Crystal record: MgSc2SeSTe2 (P1)

This crystal was derived from MgIn2Se2Te2 (C2; itself a constructed crystal) by replacing 50% of the Se by S in an ordered pattern, then replacing In by Sc.

How was it computed?
Our DFT code relaxed the cell in r2SCAN, with our DFT code's soft PAW datasets, plane waves to 500 eV, Gaussian smearing of 0.02 eV. That geometry also served for the hybrid HSE06 (VASP). A copy was also relaxed with PBEsol (our DFT code).

Computing times, on virtual CPUs of a shared AMD EPYC server
Method | k-points | One run
r2SCAN (our DFT code) | 4×4×6 | 1.8 min on 1 CPU
PBEsol (our DFT code) | 4×4×6 | 70 s on 1 CPU
r2SCAN+SOC (our DFT code) | 4×4×6 | 1.7 min on 2 CPUs
HLE17 (VASP) | 4×4×6 | not given
RS-DDH (VASP) | 3×3×3 | not given
HSE06 (VASP) | 3×3×3 | not given
One run is the wall time to compute the 7-atom cell from scratch, at fixed geometry with those k-points, plus any analysis of its bands, orbitals and charges, which differs between methods. One run of RS-DDH (VASP) leaves out the run for its permittivity.

Spin-orbit coupling is left out of the properties listed below, though the crystal holds Te. The formation energy's elemental references include the S8 molecule.

Where are the atoms?
The crystal is triclinic, P1 (No. 1), with a = 6.106 Å, b = 6.240 Å, c = 7.359 Å, α = 114.1°, β = 113.3°, γ = 92.4°. Its sites are Mg (0.007, 0.007, 0.003); S (0.157, 0.124, 0.780); Se (0.624, 0.641, 0.766); Sc (0.491, 0.492, 0.995), (0.267, 0.780, 0.548); Te (0.871, 0.379, 0.280), (0.409, 0.903, 0.281).

What is known of its stability?
At 0 K, r2SCAN finds no imaginary vibration at the zone centre.

What does the calculation predict?
Property | Method and value
Band gap (eV) | r2SCAN gives 1.70, HSE06 gives 2.18, PBEsol gives 1.39
Formation energy (eV/atom) | r2SCAN gives −1.405, PBEsol gives −1.134
Volume per atom (Å³) | r2SCAN gives 32.59, PBEsol gives 31.01
Mean static permittivity | r2SCAN gives 8.3, PBEsol gives 9.5
Bulk modulus (GPa) | PBEsol gives 20

In r2SCAN the gap is indirect; the valence edge is mainly Te p and Sc d; the conduction edge is mainly Sc d. LDA in the program GPAW has no result, as it didn't converge within the allowed steps.